Relaxed crystal structures

Cs2TaVN4 (F-43m), relaxed in r2SCAN:
{"group": "F-43m", "cell": {"a": 8.594}, "sites": [["Cs", "4a", 0, 0, 0], ["Cs", "4c", 0.25, 0.25, 0.25], ["Ta", "4b", 0.5, 0.5, 0.5], ["V", "4d", 0.75, 0.75, 0.75], ["N", "16e", 0.6294, 0.6294, 0.6294]]}

Cs2TaNbN4 (I-4), relaxed in r2SCAN:
{"group": "I-4", "cell": {"a": 6.207, "c": 8.827}, "sites": [["Ta", "2a", 0, 0, 0], ["Nb", "2c", 0, 0.5, 0.25], ["Cs", "2b", 0, 0, 0.5], ["Cs", "2d", 0, 0.5, 0.75], ["N", "8g", 0.0524, 0.2498, 0.125]]}

KTaN2 (R-3m), relaxed in r2SCAN:
{"group": "R-3m", "cell": {"a": 3.154, "c": 19.049}, "sites": [["K", "3a", 0, 0, 0], ["Ta", "3b", 0, 0, 0.5], ["N", "6c", 0, 0, 0.2231]]}

Cs4Ta3VN8 (P-4), relaxed in r2SCAN:
{"group": "P-4", "cell": {"a": 6.146, "c": 8.735}, "sites": [["Ta", "1a", 0, 0, 0], ["V", "1d", 0.5, 0.5, 0.5], ["Ta", "2g", 0, 0.5, 0.2593], ["Cs", "1b", 0, 0, 0.5], ["Cs", "1c", 0.5, 0.5, 0], ["Cs", "2g", 0, 0.5, 0.7408], ["N", "4h", 0.0332, 0.25, 0.1299], ["N", "4h", 0.5292, 0.741, 0.6162]]}

K2TaVN4 (Pbca), relaxed in r2SCAN:
{"group": "Pbca", "cell": {"a": 5.789, "b": 11.642, "c": 16.114}, "sites": [["K", "8c", 0.1622, 0.2335, 0.1967], ["K", "8c", 0.2412, -0.0029, 0.076], ["Ta", "8c", 0.1858, 0.2349, 0.438], ["V", "8c", 0.2401, 0.512, 0.8122], ["N", "8c", 0.0327, 0.5129, 0.2384], ["N", "8c", 0.1413, 0.7329, 0.0382], ["N", "8c", 0.2261, 0.5853, 0.3983], ["N", "8c", 0.2466, 0.1565, 0.8501]]}

CsRbTaVN4 (I-4), relaxed in r2SCAN:
{"group": "I-4", "cell": {"a": 5.996, "c": 8.517}, "sites": [["Ta", "2a", 0, 0, 0], ["V", "2c", 0, 0.5, 0.25], ["Rb", "2b", 0, 0, 0.5], ["Cs", "2d", 0, 0.5, 0.75], ["N", "8g", 0.0472, 0.2596, 0.1289]]}

Cs8Ta5V3N16 (P-43m), relaxed in r2SCAN:
{"group": "P-43m", "cell": {"a": 8.667}, "sites": [["Ta", "1a", 0, 0, 0], ["V", "3c", 0, 0.5, 0.5], ["Ta", "4e", 0.2549, 0.2549, 0.2549], ["Cs", "1b", 0.5, 0.5, 0.5], ["Cs", "3d", 0.5, 0, 0], ["Cs", "4e", 0.7463, 0.7463, 0.7463], ["N", "4e", 0.1275, 0.1275, 0.1275], ["N", "12i", 0.3816, 0.3816, 0.1227]]}
